Relaxed structures: AgNb on amorphous HfO2

The learned potential PET-MAD made the oxide and the electrode by melting and quenching. DFT then relaxed the atoms toward forces of 0.1 eV/Å.

A periodic stack of oxide and electrode (Ag35Hf42Nb34O84), relaxed in r2SCAN:
195
Lattice="10.5 0 0 0 10.5 0 0 0 27.1317" pbc="T T T"
O 8.435 2.834 0.15
Hf 3.442 5.47 0.161
Hf 4.968 10.374 0.29
O 0.866 1.869 0.691
Hf 6.357 6.884 0.791
O 6.576 8.992 0.785
O 10.3 7.447 1.221
O 8.665 0.558 1.525
O 0.286 4.33 1.468
O 5.043 5.588 1.528
O 3.159 3.949 1.561
O 2.569 6.58 1.678
O 4.247 9.149 1.794
O 1.437 9.693 1.795
Hf 9.944 9.38 1.91
O 5.557 0.856 2.029
Hf 1.618 2.899 2.239
Hf 0.105 5.865 2.776
O 6.314 7.363 2.804
Hf 2.665 8.466 2.799
O 8.67 5.956 2.92
Hf 6.309 9.429 2.897
Hf 3.879 5.16 3.159
O 8.365 8.756 3.154
Hf 8.673 1.776 3.256
O 0.079 2.424 3.433
O 2.632 1.64 3.549
O 5.146 3.546 3.521
Hf 4.624 1.557 3.635
O 1.92 4.663 3.634
O 10.03 10.498 3.65
O 0.873 7.528 3.655
O 7.312 0.504 3.973
O 3.849 7.075 4.028
O 7.847 3.389 4.254
Hf 7.714 7.007 4.255
O 4.763 10.111 4.27
O 2.066 9.534 4.604
Hf 0.951 0.946 4.823
O 10.297 4.996 4.75
O 6.757 8.761 5.068
O 6.212 5.886 5.245
Hf 8.629 9.893 5.224
O 9.296 1.523 5.353
Hf 6.124 3.797 5.368
O 3.841 4.705 5.434
O 5.371 1.838 5.539
O 9.277 7.881 5.456
Hf 0.844 8.195 5.564
Hf 1.667 4.665 5.721
O 1.134 2.714 5.853
Hf 9.43 3.479 5.875
Hf 4.326 6.694 5.938
O 0.092 10.024 6.102
Hf 5.559 10.135 6.146
O 2.189 6.712 6.171
O 7.433 0.033 6.822
O 7.623 3.741 6.757
O 4.801 8.389 6.92
O 0.14 4.745 7.154
Ag 4.851 2.181 7.918
Ag 2.982 0.046 7.982
Ag 0.272 10.345 8.336
Ag 1.428 7.705 8.437
Ag 4.868 5.257 8.53
Ag 9.124 7.968 8.478
Nb 7.518 0.682 8.751
Nb 7.586 3.464 8.817
Nb 10.115 4.827 9.06
Nb 4.927 8.271 9.086
Ag 2.774 3.333 9.35
Nb 9.826 2.176 9.736
Nb 7.441 5.998 9.896
Nb 4.842 0.287 10.058
Ag 2.582 5.984 10.14
Nb 5.512 3.281 10.456
Nb 7.203 8.901 10.46
Ag 1.866 1.065 10.559
Nb 2.656 8.927 10.637
Nb 9.505 10.087 10.727
Nb 10.273 6.823 10.815
Nb 5.173 6.589 11.299
Ag 1.012 4.019 11.415
Nb 7.196 1.41 11.616
Nb 8.6 4.18 11.674
Nb 10.215 1.63 12.32
Nb 4.177 1.829 12.254
Nb 5.248 9.193 12.392
Ag 3.4 4.585 12.484
Nb 7.732 7.081 12.582
Nb 2.403 7.326 12.782
Nb 0.078 8.574 12.797
Nb 2.728 10.148 13.095
Nb 6.207 3.954 13.157
Nb 8.185 9.928 13.311
Nb 10.361 5.74 13.429
Nb 5.043 6.554 13.957
Nb 8.673 2.499 14.105
Nb 5.927 0.934 14.216
Ag 1.397 3.009 14.174
Ag 0.175 0.217 14.709
Nb 4.261 3.067 14.749
Nb 7.979 5.378 14.679
Ag 2.513 5.463 15.09
Nb 9.349 7.9 15.289
Nb 6.886 8.086 15.282
Ag 4.263 9.067 15.257
Ag 1.61 8.401 15.369
Ag 2.707 0.927 15.822
Ag 8.197 0.224 16.021
Nb 6.959 2.935 16.012
Ag 10.415 4.958 16.101
Nb 5.669 5.229 16.107
Ag 10.33 2.244 16.565
Ag 5.608 0.409 17.118
Ag 3.254 7.112 17.182
Ag 8.06 6.263 17.52
Ag 4.352 2.95 17.639
Ag 0.383 10.064 17.58
Ag 0.374 7.193 17.837
Ag 2.077 4.666 17.953
Ag 5.705 8.174 18.028
Ag 3.136 9.769 18.015
Ag 8.429 8.916 18.1
Ag 8.288 1.527 18.425
Ag 1.83 1.917 18.421
Ag 9.78 4.039 18.6
Ag 6.942 3.952 18.68
Ag 4.756 5.584 18.874
O 5.333 1.342 20.088
O 8.168 10.367 20.32
Hf 4.039 2.723 20.475
O 5.708 8.771 20.571
O 10.4 4.992 20.806
O 7.407 6.347 20.941
O 2.712 4.308 21
O 4.65 6.393 21.031
Hf 6.335 0.023 21.126
Hf 0.954 3.348 21.111
Hf 9.87 10.318 21.302
O 2.59 1.745 21.425
O 10.135 1.801 21.504
O 1.323 9.702 21.669
O 5.132 3.781 21.875
Hf 8.986 5.814 21.9
Hf 6.086 7.424 21.957
O 9.633 8.188 21.981
Hf 3.752 5.376 22.419
O 7.061 1.399 22.553
O 8.438 3.907 22.557
O 4.736 0.206 22.712
Hf 2.793 0.221 22.787
Hf 1.032 7.966 22.809
O 1.99 6.211 22.885
O 6.872 9.26 22.961
Hf 6.6 3.243 23.072
O 0.77 3.373 23.138
O 9.422 0.095 23.217
O 7.722 6.815 23.513
O 2.779 8.803 23.511
Hf 9.554 2.213 23.582
O 10.149 6.125 23.63
O 4.738 6.879 23.606
O 3.189 4.159 24.03
Hf 8.663 8.673 23.981
Hf 6.243 0.369 24.314
Hf 1.197 4.96 24.445
O 5.266 2.273 24.48
O 0.248 8.596 24.478
O 2.303 1.062 24.559
O 6.822 4.499 24.647
O 7.783 2.064 24.786
O 9.655 3.902 24.928
Hf 8.516 5.715 25.127
Hf 3.769 7.955 25.081
O 7.808 9.954 25.283
Hf 3.48 2.686 25.377
O 4.919 9.635 25.43
O 10.265 1.502 25.576
O 2.319 6.471 25.689
O 8.854 7.592 25.77
O 1.848 3.771 26.127
O 10.463 5.644 26.226
Hf 6.651 3.344 26.265
O 2.181 8.965 26.287
Hf 0.392 7.67 26.423
Hf 1.457 0.343 26.464
O 4.69 3.86 26.547
Hf 8.547 0.774 26.624
O 6.38 1.178 26.613
O 4.785 6.98 26.611
Hf 10.354 3.467 26.821
O 3.362 1.103 26.928
O 7.387 5.409 26.908
O 10.138 9.766 26.958

A periodic stack of oxide and electrode (Ag35Hf42Nb34O84), relaxed in r2SCAN:
195
Lattice="10.5 0 0 0 10.5 0 0 0 26.9886" pbc="T T T"
Hf 7.74 0.13 0.21
O 1.255 0.843 0.167
O 5.408 0.922 0.237
O 9.867 7.842 0.182
O 7.278 8.681 0.151
O 7.792 2.054 0.817
O 1.51 5.67 0.843
Hf 3.066 7.213 0.795
O 4.399 8.791 0.926
O 9.417 10.323 1.369
O 4.588 2.955 1.454
O 10.084 3.331 1.708
O 6.675 4.101 1.744
O 4.684 6.347 1.728
O 7.525 6.628 1.688
Hf 6.077 8.112 1.76
O 3.156 0.398 1.906
Hf 0.345 1.329 1.864
O 1.985 8.203 2.096
Hf 10.43 8.435 2.095
O 6.667 10.138 2.157
Hf 4.976 1.104 2.35
O 10.017 6.413 2.546
Hf 0.695 4.802 2.575
Hf 8.113 3.048 2.664
Hf 4.865 4.578 2.686
O 2.796 4.763 3.042
O 0.752 10.257 3.057
O 8.829 8.549 3.305
O 9.309 1.488 3.448
O 1.296 2.378 3.477
O 6.75 1.743 3.642
Hf 8.168 6.565 3.693
Hf 2.577 9.481 3.692
O 6.423 7.853 3.78
Hf 8.073 10.384 3.816
O 8.835 4.537 3.866
O 4.309 2.499 4.007
O 4.485 10.337 3.981
O 6.093 5.094 4.208
O 1.025 7.804 4.218
O 3.65 7.89 4.548
O 0.947 4.904 4.739
Hf 2.655 3.37 4.756
Hf 0.398 1.186 5.051
Hf 2.323 6.485 5.214
O 6.824 10.18 5.319
O 9.262 6.861 5.382
Hf 5.365 8.578 5.444
O 1.617 9.993 5.425
O 9.51 10.173 5.365
Hf 5.39 1.205 5.462
O 3.605 4.936 5.701
Hf 9.539 4.546 5.903
Hf 0.068 8.482 5.863
O 2.006 2.067 6.016
O 9.807 2.623 5.963
Hf 5.753 4.917 6.183
O 5.532 2.868 6.492
O 7.701 4.774 6.491
O 5.613 6.95 6.489
O 4.621 10.167 6.522
O 1.564 7.337 6.729
Ag 8.895 6.903 7.887
Ag 2.419 1.778 8.26
Ag 0.642 5.277 8.255
Ag 10.162 2.549 8.441
Ag 8.353 0.302 8.643
Ag 5.499 9.982 8.576
Ag 6.365 2.298 8.903
Ag 2.72 9.426 8.862
Ag 10.465 9.091 8.965
Ag 5.668 5.991 9.363
Ag 8.313 4.584 9.523
Ag 3.949 3.742 9.556
Ag 2.626 6.621 9.714
Ag 7.481 8.276 9.666
Ag 9.977 6.734 10.449
Nb 3.992 0.894 10.599
Nb 1.275 1.039 10.714
Nb 1.081 3.842 10.675
Nb 8.985 2.002 11.036
Nb 6.571 0.175 11.064
Nb 4.851 8.47 11.216
Nb 6.353 3.562 11.476
Nb 1.543 8.694 11.503
Nb 9.095 9.752 11.57
Nb 4.137 5.479 11.799
Nb 6.92 6.717 11.951
Nb 3.049 2.84 12.32
Nb 8.76 4.759 12.444
Nb 1.43 5.884 12.479
Nb 3.359 10.048 12.877
Nb 9.609 7.563 13.135
Nb 0.336 3.217 13.175
Nb 0.603 0.264 13.294
Ag 5.396 1.489 13.334
Nb 8.239 1.573 13.394
Nb 6.74 9.258 13.522
Nb 5.752 4.463 13.807
Nb 4.598 7.371 13.991
Ag 2.931 4.696 14.512
Nb 1.711 7.874 14.45
Nb 7.523 6.623 14.707
Nb 9.138 9.536 14.799
Nb 10.265 5.346 14.865
Ag 2.401 1.87 15.04
Ag 7.944 3.697 15.328
Nb 4.443 10.138 15.368
Nb 7.052 0.842 15.688
Ag 10.043 1.743 15.672
Ag 4.915 2.67 15.971
Nb 1.413 9.823 16.007
Nb 5.106 5.733 16.171
Nb 10.033 7.447 16.348
Nb 6.755 8.39 16.362
Ag 1.892 5.849 16.697
Nb 3.66 7.993 16.701
Ag 10.378 3.891 17.42
Ag 7.939 5.502 17.418
Ag 2.732 3.293 17.579
Ag 9.011 10.129 17.612
Ag 7.988 2.316 17.797
Ag 3.34 0.545 17.914
Nb 6.003 10.293 17.883
Ag 0.699 1.295 18.21
Ag 5.641 3.982 18.344
Ag 0.923 8.89 18.607
Ag 5.769 7.102 18.702
Ag 3.394 5.678 18.894
Ag 0.311 6.134 18.934
Ag 8.553 7.725 18.897
O 8.369 3.295 19.838
O 6.725 10.461 19.937
O 2.231 2.607 20.57
Hf 3.898 1.654 20.708
O 5.721 2.559 20.655
Hf 7.6 1.669 20.754
O 4.986 7.908 20.863
Hf 8.697 4.8 21.051
O 5.343 5.196 21.131
O 7.895 6.64 21.136
O 1.081 0.189 21.204
O 2.471 5.777 21.178
O 0.095 4.215 21.451
Hf 5.811 9.581 21.488
Hf 0.629 2.139 21.601
O 4.094 10.444 21.611
O 10.408 7.529 21.826
O 9.237 1.331 21.93
Hf 4.131 6.547 21.96
O 7.726 3.456 22.335
Hf 5.672 3.807 22.384
Hf 0.955 5.837 22.406
Hf 0.855 9.243 22.412
O 6.796 0.741 22.482
O 4.137 2.467 22.696
O 2.413 7.893 22.697
Hf 8.549 7.468 22.803
O 6.786 8.565 23.021
O 9.268 5.552 23.154
O 1.465 2.106 23.375
O 4.147 4.855 23.44
O 9.483 9.334 23.359
O 6.637 5.218 23.751
Hf 8.184 1.05 23.913
O 1.708 4.842 23.945
O 4.674 7.318 23.919
Hf 3.067 3.166 24.257
O 9.581 2.553 24.423
O 1.304 9.823 24.351
Hf 8.292 4.175 24.518
O 0.796 7.181 24.7
Hf 2.858 8.129 24.682
O 7.064 2.511 24.917
O 8.373 7.666 24.963
Hf 6.163 8.649 24.972
Hf 5.17 5.535 25.102
O 7.099 10.392 25.212
Hf 0.763 1.518 25.268
O 4.328 9.464 25.259
O 2.961 1.4 25.371
Hf 10.184 8.781 25.365
O 9.517 0.263 25.674
O 4.529 3.715 25.74
O 1.346 3.367 25.881
O 9.501 5.234 25.935
Hf 1.018 5.328 25.856
O 3.157 6.384 25.859
O 7.036 4.757 26.202
O 6.012 7.006 26.187
O 2.163 8.771 26.544
Hf 8.069 6.597 26.745
Hf 3.331 0.04 26.828
Hf 6.077 2.997 26.945

A periodic stack of oxide and electrode (Ag35Hf42Nb34O84), relaxed in r2SCAN:
195
Lattice="10.5 0 0 0 10.5 0 0 0 26.9856" pbc="T T T"
O 0.758 0.189 0.215
Hf 2.561 9.719 0.176
O 5.744 0.513 0.332
Hf 0.675 4.203 0.462
Hf 6.109 9.067 0.806
O 9.442 5.516 1.008
O 6.79 4.888 1.127
O 7.685 2.026 1.252
O 7.265 7.428 1.337
Hf 9.708 0.82 1.429
O 9.988 2.935 1.435
O 1.58 5.891 1.405
O 4.477 2.507 1.493
O 4.183 5.858 1.489
Hf 0.218 7.573 1.657
O 3.362 0.112 1.848
O 2.094 3.517 1.877
O 2.029 8.532 1.905
O 9.595 9.257 2.102
Hf 8.336 3.968 2.17
Hf 5.948 1.375 2.3
O 5.007 8.248 2.398
Hf 5.92 6.359 2.456
O 6.866 10.085 2.465
O 0.902 0.965 2.648
Hf 2.822 1.892 2.821
Hf 2.867 5.164 3.083
Hf 3.449 9.117 3.381
O 6.934 2.68 3.543
O 0.092 7.071 3.498
O 9.033 0.919 3.554
O 7.038 5.084 3.567
O 9.399 4.436 3.847
Hf 8.256 9.379 3.8
O 4.572 0.633 3.881
O 3.92 3.399 3.959
O 4.673 5.778 4.027
O 2.735 7.167 4.048
O 7.524 7.575 4.013
Hf 0.4 0.575 4.575
O 1.664 4.612 4.607
O 1.866 9.565 4.648
O 1.967 1.863 4.675
Hf 8.154 5.989 5.029
Hf 5.777 4.146 5.064
O 9.883 9.265 5.066
Hf 7.943 1.947 5.176
Hf 0.941 7.749 5.184
O 7.188 0.019 5.251
O 4.556 8.822 5.296
O 9.926 2.115 5.638
Hf 0.015 4.144 5.598
Hf 4.144 6.864 5.749
Hf 5.169 0.292 5.836
O 5.963 2.232 5.861
O 7.867 3.978 5.854
O 6.326 6.053 5.924
Hf 2.921 3.091 5.982
O 9.996 6.128 5.976
O 4.176 4.656 6.29
O 2.333 7.094 6.526
O 3.673 1.341 6.643
O 1.349 3.61 7.005
Ag 2.005 10.45 7.399
Ag 10.146 9.417 8.081
Ag 5.83 6.176 8.184
Ag 7.593 3.697 8.302
Ag 10.051 6.665 8.35
Ag 3.047 5.165 8.535
Ag 6.892 0.888 8.619
Ag 9.657 1.649 8.576
Ag 7.677 8.436 8.734
Ag 2.328 7.968 8.816
Ag 5.017 9.042 9.039
Ag 3.915 1.17 9.185
Ag 10.367 4.206 9.497
Ag 7.831 5.976 10.047
Nb 1.28 0.095 10.158
Ag 2.383 3.273 10.403
Nb 5.352 3.622 10.523
Nb 4.586 6.361 10.573
Nb 8.88 10.3 10.659
Nb 0.017 7.962 10.774
Nb 7.925 2.799 10.948
Nb 1.95 5.973 11.12
Nb 5.749 0.729 11.222
Ag 6.619 8.32 11.446
Nb 3.096 8.988 11.424
Nb 10.397 2.171 11.703
Nb 9.786 5.346 12.028
Nb 3.021 1.313 12.176
Nb 6.657 5.253 12.503
Nb 0.399 9.841 12.634
Nb 3.995 4.565 12.881
Nb 4.389 7.33 13.123
Nb 8.252 0.53 13.183
Ag 8.721 7.828 13.176
Nb 6.012 2.282 13.259
Nb 5.199 9.859 13.367
Nb 1.329 4.149 13.47
Nb 1.62 7.107 13.626
Nb 8.799 3.535 13.754
Nb 0.498 1.452 14.25
Nb 2.59 9.898 14.326
Ag 3.198 2.33 14.797
Nb 10.073 5.87 14.947
Nb 6.314 6.471 14.943
Nb 5.767 3.867 15.187
Nb 3.086 5.374 15.338
Ag 7.079 9.244 15.347
Nb 9.917 9.488 15.282
Nb 8.326 1.683 15.679
Ag 5.325 0.832 15.817
Nb 4.122 7.966 15.774
Nb 0.333 3.486 16.084
Nb 1.542 7.967 16.206
Ag 8.107 4.604 16.61
Nb 0.225 0.92 16.933
Ag 8.558 7.447 16.883
Ag 2.866 0.203 17.156
Ag 3.879 3.025 17.367
Ag 5.531 5.444 17.636
Ag 6.524 2.526 17.873
Ag 0.019 5.772 17.889
Ag 6.116 8.191 17.893
Ag 8.042 10.4 17.89
Ag 2.721 5.605 18.079
Ag 10.494 8.918 18.351
Ag 9.205 2.752 18.5
Ag 3.342 8.273 18.54
Ag 5.163 0.185 18.62
Ag 1.511 3.01 18.594
O 0.627 9.516 20.524
O 4.002 3.536 20.583
O 0.712 6.023 20.551
O 6.264 5.753 20.726
O 3.457 7.128 20.651
O 1.11 2.378 20.844
O 6.644 2.223 20.936
O 9.158 4.063 20.893
Hf 4.613 1.751 20.951
O 8.783 7.823 21.24
O 5.82 8.995 21.241
Hf 7.289 4.146 21.439
Hf 0.578 4.227 21.386
Hf 0.255 7.727 21.387
Hf 4.147 5.372 21.489
O 3.151 0.336 21.718
Hf 0.755 0.645 21.664
Hf 6.951 7.447 21.777
Hf 3.895 8.718 21.786
O 9.317 0.724 22.164
O 2.455 4.826 22.536
Hf 7.401 1.127 22.581
O 1.879 8.505 22.639
O 5.436 4.311 22.729
O 4.837 6.979 22.763
O 5.231 1.256 22.863
O 7.806 5.507 23.028
O 7.683 2.913 23.264
O 10.446 7.001 23.318
O 0.153 4.058 23.382
O 1.441 1.25 23.523
O 7.016 8.158 23.658
O 4.338 9.363 23.807
Hf 3.459 0.748 23.915
Hf 9.501 5.49 24.293
O 3.518 2.822 24.422
Hf 2.007 4.181 24.447
Hf 6.481 4.236 24.378
O 7.38 0.322 24.463
Hf 1.256 8.066 24.53
O 10.126 9.536 24.645
Hf 5.05 7.689 24.663
O 3.032 6.871 24.883
Hf 8.227 8.985 25.061
O 2.095 9.846 25.067
Hf 0.476 0.882 25.322
O 5.809 5.808 25.452
O 8.202 4.556 25.555
O 0.68 5.379 25.599
O 8.992 7.117 25.586
O 5.943 2.802 25.757
O 1.151 2.814 25.905
O 6.562 8.097 26.045
O 3.441 0.937 26.127
O 9.309 1.532 26.191
Hf 7.333 1.309 26.276
O 3.043 4.553 26.344
Hf 4.074 2.759 26.505
Hf 7.546 6.179 26.715
O 1.351 7.906 26.656
O 4.156 8.343 26.773
O 8.036 9.926 26.915
Hf 2.973 6.533 26.958

A periodic stack of oxide and electrode (Ag35Hf42Nb34O84), relaxed in r2SCAN:
195
Lattice="10.5 0 0 0 10.5 0 0 0 26.7372" pbc="T T T"
O 9.934 0.249 0.035
O 9.394 8.228 0.022
O 5.217 0.538 0.235
Hf 3.444 7.253 0.329
Hf 3.564 1.956 0.39
Hf 7.669 7.16 0.597
O 1.615 1.331 0.782
O 9.42 5.907 0.995
O 7.561 10.205 0.986
O 9.347 2.866 1.141
O 4.497 5.663 1.061
O 3.388 9.135 1.234
O 1.704 6.502 1.351
Hf 7.368 1.81 1.51
O 5.408 2.951 1.563
O 5.823 7.805 1.557
O 7.067 5.357 1.706
O 0.96 9.44 1.773
Hf 5.391 9.802 1.774
Hf 9.467 9.52 1.937
O 2.902 3.757 2.187
Hf 9.013 4.501 2.337
O 3.661 1.117 2.351
O 8.282 7.892 2.462
O 8.98 0.697 2.86
Hf 5.512 6.003 2.867
O 6.217 0.791 2.96
O 7.707 3.091 3.025
Hf 2.024 5.433 3.029
Hf 2.399 10.145 3.023
O 0.364 4.146 3.128
Hf 4.266 2.877 3.349
O 3.657 6.581 3.493
O 4.481 9.546 3.624
O 1.327 1.041 3.998
O 9.902 8.952 4.013
O 5.638 4.306 4.095
O 8.549 5.316 4.326
O 6.071 7.219 4.411
Hf 8.041 7.76 4.425
Hf 0.895 2.851 4.58
O 2.688 4.045 4.694
O 1.033 6.255 4.745
O 2.251 8.858 4.67
Hf 9.054 0.453 4.855
O 7.485 9.589 4.904
Hf 5.704 0.3 4.957
O 4.383 1.765 5.027
O 9.483 2.481 4.963
Hf 7.415 3.497 4.979
Hf 4.168 8.025 5.054
O 7.243 1.556 5.504
Hf 0.547 8.312 5.657
O 9.167 7.401 6.019
O 4.954 9.427 6.206
O 10.31 10.102 6.208
Hf 9.693 5.474 6.286
O 0.65 3.958 6.353
Hf 2.37 5.286 6.416
O 3.584 6.799 6.448
O 8.082 4.282 6.715
Ag 3.387 2.382 7.158
O 0.83 6.615 7.167
Ag 1.225 0.345 7.857
Ag 9.003 1.169 8.091
Ag 5.715 5.16 8.191
Ag 3.895 10.029 8.325
Nb 0.77 3.464 8.443
Ag 5.668 2.461 8.692
Nb 8.567 3.907 8.733
Ag 5.994 7.95 8.725
Ag 3.291 7.176 8.86
Ag 6.756 10.475 8.934
Nb 0.606 5.932 9.146
Nb 3.248 4.28 9.464
Nb 8.049 6.323 9.839
Ag 9.012 9.072 9.758
Nb 2.651 1.596 9.877
Nb 10.448 1.248 10.444
Nb 1.408 9.135 10.364
Nb 5.346 6.207 10.858
Nb 4.978 0.851 10.999
Nb 6.588 3.923 10.957
Nb 8.055 1.696 11.067
Nb 3.871 8.854 11.09
Nb 9.596 4.377 11.168
Ag 10.309 7.166 11.549
Nb 1.613 3.572 11.632
Nb 2.68 6.354 11.581
Nb 6.443 9.04 11.673
Nb 2.002 0.484 12.268
Nb 4.024 2.961 12.408
Nb 7.766 6.627 12.496
Nb 9.497 9.771 12.489
Nb 10.211 2.199 13.142
Nb 6.466 1.405 13.151
Nb 1.803 8.113 13.278
Nb 5.793 4.867 13.534
Nb 10.321 5.203 13.605
Nb 4.844 7.466 13.587
Nb 8.07 3.67 13.715
Nb 4.252 10.159 13.767
Ag 2.792 5.082 14.143
Nb 7.071 9.027 14.298
Nb 2.105 2.175 14.43
Nb 9.775 7.971 14.612
Nb 1.095 10.199 14.715
Ag 8.83 0.65 15.059
Nb 7.57 6.411 15.116
Ag 4.802 2.812 15.259
Ag 10.02 3.435 15.935
Ag 2.897 8.083 15.859
Ag 6.059 0.498 16.075
Ag 4.757 5.593 16.117
Ag 1.018 5.943 16.189
Ag 3.258 0.602 16.648
Ag 7.165 3.851 16.598
Ag 5.498 8.256 16.678
Ag 2.736 3.666 16.932
Ag 0.535 1.123 17.148
Ag 8.228 8.804 17.067
Ag 0.515 8.699 17.255
Ag 9.129 5.936 17.524
Ag 8.152 1.385 17.582
Ag 5.173 2.325 18.084
Ag 3.061 6.225 18.15
Ag 6.426 6.107 18.278
Ag 3.421 9.063 18.489
Ag 0.507 4.018 18.557
Ag 6.147 10.128 18.702
Ag 2.408 1.966 19.122
O 9.553 1.468 19.463
O 0.575 8.755 19.655
Hf 0.334 0.129 20.179
O 5.972 1.987 20.428
Hf 7.939 1.899 20.63
O 8.176 3.787 20.637
O 2.085 5.865 20.616
O 4.014 8.079 20.631
O 6.169 5.858 20.789
Hf 0.424 7.092 20.81
O 8.84 7.391 21.027
O 6.536 9.628 21.03
Hf 4.242 6.136 21.077
O 3.773 4.069 21.18
O 3.63 0.63 21.394
O 9.211 10.343 21.39
Hf 1.726 4.019 21.557
Hf 8.006 5.504 21.63
O 10.227 5.337 21.771
Hf 4.673 9.478 21.833
Hf 4.713 2.393 21.895
O 1.097 0.513 22.014
Hf 7.911 8.81 22.201
O 1.109 7.897 22.377
O 8.082 1.718 22.64
O 0.292 2.951 22.689
O 4.126 6.652 23.016
O 2.916 2.715 23.133
O 7.388 6.932 23.065
Hf 9.958 0.979 23.151
O 5.811 3.299 23.247
O 1.9 5.098 23.307
Hf 2.607 0.657 23.428
O 5.948 8.933 23.432
O 3.176 9.196 23.406
O 4.767 0.801 23.486
O 8.267 4.431 23.488
Hf 10.216 4.632 23.81
O 8.983 9.661 23.817
Hf 2.223 7.323 23.888
Hf 7.343 2.651 24.316
O 0.107 6.591 24.433
Hf 5.924 6.987 24.455
O 0.893 0.512 24.646
Hf 3.24 4.186 24.689
O 9.403 2.19 24.827
O 6.974 0.666 25.012
Hf 5.167 10.111 25.04
O 4.916 5.317 25.061
O 4.432 8.082 25.517
O 3.206 0.387 25.585
O 2.483 5.934 25.641
Hf 8.373 9.875 25.7
O 4.596 3.051 25.802
O 0.006 4.452 25.84
O 1.695 8.188 25.847
O 6.924 8.472 25.772
O 2.121 3.071 25.91
O 7.085 5.919 25.885
Hf 0.152 2.448 26.423
O 7.223 2.986 26.4
Hf 0.383 6.438 26.402
Hf 1.445 10.092 26.485
Hf 5.83 4.438 26.718
